Relaxed structures: monolayer ZrS3 on Rh(111)

The learned potential PET-MAD placed the sheet on the contact. DFT then relaxed the sheet and the contact's outer planes.

The sheet on a slab of the contact (Rh48S24Zr8), relaxed in r2SCAN+rVV10:
80
Lattice="0 5.1548 0 -14.5386 0 0 0 0 28.4053" pbc="T T F"
Rh -9.692 0 7.024
Rh -4.846 0 7.024
Rh 0 0 7.024
Rh -12.116 1.289 7.024
Rh -7.269 1.289 7.024
Rh -2.423 1.289 7.024
Rh -9.692 2.577 7.024
Rh -4.846 2.577 7.024
Rh 0 2.577 7.024
Rh -12.116 3.866 7.024
Rh -7.269 3.866 7.024
Rh -2.423 3.866 7.024
Rh -12.923 0 9.167
Rh -8.077 0 9.167
Rh -3.231 0 9.167
Rh -10.5 1.289 9.167
Rh -5.654 1.289 9.167
Rh -0.808 1.289 9.167
Rh -12.923 2.577 9.167
Rh -8.077 2.577 9.167
Rh -3.231 2.577 9.167
Rh -10.5 3.866 9.167
Rh -5.654 3.866 9.167
Rh -0.808 3.866 9.167
Rh -11.308 0 11.319
Rh -6.462 0 11.319
Rh -1.615 0 11.319
Rh -13.731 1.289 11.319
Rh -8.885 1.289 11.319
Rh -4.038 1.289 11.319
Rh -11.308 2.577 11.319
Rh -6.462 2.577 11.319
Rh -1.615 2.577 11.319
Rh -13.731 3.866 11.319
Rh -8.885 3.866 11.319
Rh -4.038 3.866 11.319
Rh -0.073 0.004 13.528
Rh -9.747 2.569 13.494
Rh -4.933 2.575 13.524
Rh -0.082 2.581 13.528
Rh -12.139 3.849 13.463
Rh -7.364 3.844 13.467
Rh -2.471 3.885 13.528
Rh -9.751 5.153 13.49
Rh -4.958 5.151 13.511
Rh -2.49 1.302 13.574
Rh -12.149 1.263 13.665
Rh -7.346 1.258 13.682
S -13.154 2.651 15.308
S -6.348 2.673 15.34
S -13.277 0.035 15.431
S -6.163 0.048 15.514
S -2.525 0.085 15.52
S -2.513 2.592 15.476
S -9.743 2.63 15.735
S -9.736 5.128 15.729
Zr -0.597 1.366 16.776
Zr -4.377 1.394 16.864
Zr -11.574 1.314 16.987
Zr -7.919 1.319 17.004
S -4.366 3.93 17.83
S -0.607 3.918 17.78
S -11.577 3.898 17.96
S -7.918 3.903 17.984
S -2.466 1.335 18.68
S -13.442 1.338 18.796
S -9.756 1.321 18.888
S -6.08 1.347 18.853
Zr -2.478 3.909 19.626
Zr -13.405 3.909 19.744
Zr -9.755 3.902 19.824
Zr -6.104 3.915 19.79
S -0.715 2.871 21.246
S -0.714 4.947 21.248
S -11.61 2.869 21.349
S -4.234 2.875 21.266
S -11.608 4.942 21.348
S -4.231 4.949 21.269
S -7.914 2.873 21.374
S -7.919 4.946 21.372

The sheet on a slab of the contact (Rh60S24Zr8), relaxed in r2SCAN+rVV10:
92
Lattice="0 5.1548 0 -14.5386 0 0 0 0 30.6022" pbc="T T F"
Rh -11.308 0 7.019
Rh -6.462 0 7.019
Rh -1.615 0 7.019
Rh -13.731 1.289 7.019
Rh -8.885 1.289 7.019
Rh -4.038 1.289 7.019
Rh -11.308 2.577 7.019
Rh -6.462 2.577 7.019
Rh -1.615 2.577 7.019
Rh -13.731 3.866 7.019
Rh -8.885 3.866 7.019
Rh -4.038 3.866 7.019
Rh -9.692 0 9.164
Rh -4.846 0 9.164
Rh 0 0 9.164
Rh -12.116 1.289 9.164
Rh -7.269 1.289 9.164
Rh -2.423 1.289 9.164
Rh -9.692 2.577 9.164
Rh -4.846 2.577 9.164
Rh 0 2.577 9.164
Rh -12.116 3.866 9.164
Rh -7.269 3.866 9.164
Rh -2.423 3.866 9.164
Rh -12.923 0 11.332
Rh -8.077 0 11.332
Rh -3.231 0 11.332
Rh -10.5 1.289 11.332
Rh -5.654 1.289 11.332
Rh -0.808 1.289 11.332
Rh -12.923 2.577 11.332
Rh -8.077 2.577 11.332
Rh -3.231 2.577 11.332
Rh -10.5 3.866 11.332
Rh -5.654 3.866 11.332
Rh -0.808 3.866 11.332
Rh -11.308 0 13.518
Rh -6.462 0 13.518
Rh -1.615 0 13.518
Rh -13.731 1.289 13.518
Rh -8.885 1.289 13.518
Rh -4.038 1.289 13.518
Rh -11.308 2.577 13.518
Rh -6.462 2.577 13.518
Rh -1.615 2.577 13.518
Rh -13.731 3.866 13.518
Rh -8.885 3.866 13.518
Rh -4.038 3.866 13.518
Rh -7.364 1.262 15.642
Rh -0.077 0.005 15.717
Rh -12.132 1.28 15.657
Rh -2.481 1.309 15.73
Rh -9.751 2.58 15.692
Rh -4.956 2.574 15.696
Rh -0.077 2.584 15.714
Rh -9.745 5.145 15.689
Rh -4.915 5.152 15.716
Rh -12.142 3.849 15.844
Rh -2.492 3.878 15.786
Rh -7.339 3.817 15.917
S -13.153 0.056 17.512
S -6.401 0.13 17.463
S -13.243 2.599 17.6
S -2.484 0.022 17.669
S -2.51 2.672 17.729
S -6.085 2.661 17.766
S -9.739 0.057 17.935
S -9.717 2.555 17.93
Zr -0.576 3.938 18.968
Zr -4.337 4.005 19.087
Zr -11.558 3.889 19.189
Zr -7.899 3.912 19.194
S -0.592 1.343 19.98
S -4.345 1.372 20.036
S -11.563 1.323 20.159
S -7.901 1.336 20.182
S -2.439 3.92 20.89
S -13.428 3.916 20.994
S -9.74 3.903 21.085
S -6.064 3.945 21.056
Zr -2.458 1.339 21.834
Zr -13.389 1.335 21.944
Zr -9.739 1.331 22.022
Zr -6.088 1.352 21.993
S -0.697 0.298 23.45
S -11.594 0.296 23.547
S -4.22 0.309 23.47
S -11.592 2.37 23.545
S -4.214 2.384 23.473
S -0.692 2.373 23.456
S -7.898 0.306 23.575
S -7.907 2.38 23.571
